Triclinic ZnCdAlGa3O8 from first principles

This crystal was modelled from ZnGa2O4 (Imma; itself a constructed crystal) by replacing 50% of the Zn by Cd in an ordered pattern, then replacing 25% of the Ga by Al in an ordered pattern.

How was it computed?
HSE06: hybrid DFT (our DFT code), gave the structure
r2SCAN: meta-GGA DFT (our DFT code), relaxed for itself
MACE-MPA-0: machine-learned potential, relaxed for itself

Computing times, on virtual CPUs of a shared Intel Xeon server
Method | k-points | One run
HSE06 (our DFT code) | 3×3×3 | 3.4 min on 1 CPU
r2SCAN (our DFT code) | 6×6×6 | 4.6 min on 4 CPUs
r2SCAN+D3(BJ) (our DFT code) | 6×6×6 | 3.2 min on 2 CPUs
HSE06+BSE (VASP) | 6×6×6 | not given
MACE-MPA-0 | n/a | 1.5 s on 1 CPU
One run is the wall time to compute the 14-atom cell from scratch, at fixed geometry with those k-points, plus any analysis of its bands, orbitals and charges, which differs between methods. Semilocal runs correct the energies, forces and stresses of HSE06 (our DFT code) for a coarse k-mesh, and a single run's time leaves them out. The time of a method with +BSE in its name includes its semilocal bands and screening, but not the run whose gap it borrows.

The HSE06 k-mesh is coarse, which can put its gap about 0.05 eV off.

Where are the atoms?
data_ZnCdAlGa3O8
_symmetry_space_group_name_H-M 'P-1'
_symmetry_Int_Tables_number 2
_cell_length_a 5.861
_cell_length_b 5.891
_cell_length_c 5.933
_cell_angle_alpha 60.92
_cell_angle_beta 61.36
_cell_angle_gamma 61.08
loop_
_atom_site_label
_atom_site_fract_x
_atom_site_fract_y
_atom_site_fract_z
O1 0.2119 0.2691 0.2819
O2 0.7863 0.2264 0.2324
O3 0.214 0.7526 0.269
O4 0.2448 0.2507 0.7381
Cd1 0.5 0.5 0
Zn1 0 0.5 0
Al1 0 0.5 0.5
Ga1 0 0 0
Ga2 0.6437 0.113 0.6101

Al has 6 O at 1.90 to 2.02 Å; Zn has 6 O at 2.05 to 2.16 Å; Cd has 6 O at 2.18 to 2.21 Å.

What is known of its stability?
At 0 K, HSE06 finds no imaginary vibration at the zone centre. Its HSE06 energy of mixing from ZnCdGa4O8 and ZnCdAl4O8 in the C2/m structure is −7 meV/atom.

What does the calculation predict?
Property | HSE06 | r2SCAN | MACE-MPA-0
Band gap (eV) | 3.01 | 1.90 | n/a
Formation energy (eV/atom) | −1.902 | −2.042 | −1.955
Volume per atom (Å³) | 10.61 | 10.60 | 11.07
Bulk modulus (GPa) | n/a | n/a | 172
Harmonic-mean electron mass (m_e) | n/a | 0.257 | n/a

Excitons were added by the Bethe-Salpeter equation (HSE06+BSE, in VASP), on r2SCAN bands moved rigidly to the gap of HSE06. The equation's k-mesh and limited bands can put its refractive index 5% off, or 10% near the absorption edge. HSE06's gap is often 1 to 3 eV too narrow in a wide-gap crystal, and about 1 eV in a thin film, which puts the excitons too low by as much, and an index up to 15% too high. In HSE06+BSE, the mean refractive index at 589 nm is 2.02.